Relaxed structures: Sb2InP3

Films of Sb2InP3 with (11-20) faces were cut to different thicknesses. Each has the bulk's composition, and bare surfaces. Indices refer to the conventional cell of the ordered crystal (P-6m2). The in-plane lattice was held at the bulk's, and all atoms relaxed.

The (11-20) surface of Sb2InP3 (P-6m2), 4.6 Å film, relaxed in PBEsol (GPAW):
12
Lattice="8.5135 0 0 0 7.9307 0 0 0 15.2944" pbc="T T F"
P 4.257 1.439 6.194
Sb 1.539 1.187 6.565
Sb 6.974 1.187 6.565
P 1.683 6.542 6.576
P 6.83 6.542 6.576
In 4.257 6.896 7.012
In 4.257 2.93 8.283
P 1.683 2.576 8.718
P 6.83 2.576 8.718
Sb 1.539 5.152 8.73
Sb 6.974 5.152 8.73
P 4.257 5.404 9.101

The (11-20) surface of Sb2InP3 (P-6m2), 6.9 Å film, relaxed in PBEsol (GPAW):
18
Lattice="8.5135 0 0 0 7.9307 0 0 0 17.5889" pbc="T T F"
Sb 1.549 1.184 6.537
Sb 6.964 1.184 6.537
P 4.257 1.589 6.467
P 1.677 6.622 6.535
P 6.836 6.622 6.535
In 4.257 6.906 6.833
P 1.152 2.295 8.794
P 7.362 2.295 8.794
In 4.257 2.53 8.794
P 4.257 5.128 8.794
Sb 1.548 5.456 8.794
Sb 6.965 5.456 8.794
In 4.257 6.906 10.756
Sb 1.549 1.184 11.052
Sb 6.964 1.184 11.052
P 4.257 1.589 11.122
P 1.677 6.622 11.054
P 6.836 6.622 11.054

The (11-20) surface of Sb2InP3 (P-6m2), 9.2 Å film, relaxed in PBEsol (GPAW):
24
Lattice="8.5135 0 0 0 7.9307 0 0 0 19.8833" pbc="T T F"
P 4.257 1.625 6.416
Sb 1.529 1.18 6.516
Sb 6.984 1.18 6.516
P 1.733 6.609 6.596
P 6.78 6.609 6.596
In 4.257 6.97 6.976
P 1.178 2.536 8.705
P 7.335 2.536 8.705
In 4.257 2.553 8.722
Sb 1.516 5.32 8.804
Sb 6.998 5.32 8.804
P 4.257 5.147 9.008
P 4.257 1.181 10.875
Sb 1.516 1.355 11.079
Sb 6.998 1.355 11.079
P 1.178 6.501 11.178
In 4.257 6.518 11.161
P 7.335 6.501 11.178
In 4.257 3.005 12.908
P 1.733 2.644 13.287
P 6.78 2.644 13.287
Sb 1.529 5.145 13.367
Sb 6.984 5.145 13.367
P 4.257 5.59 13.468
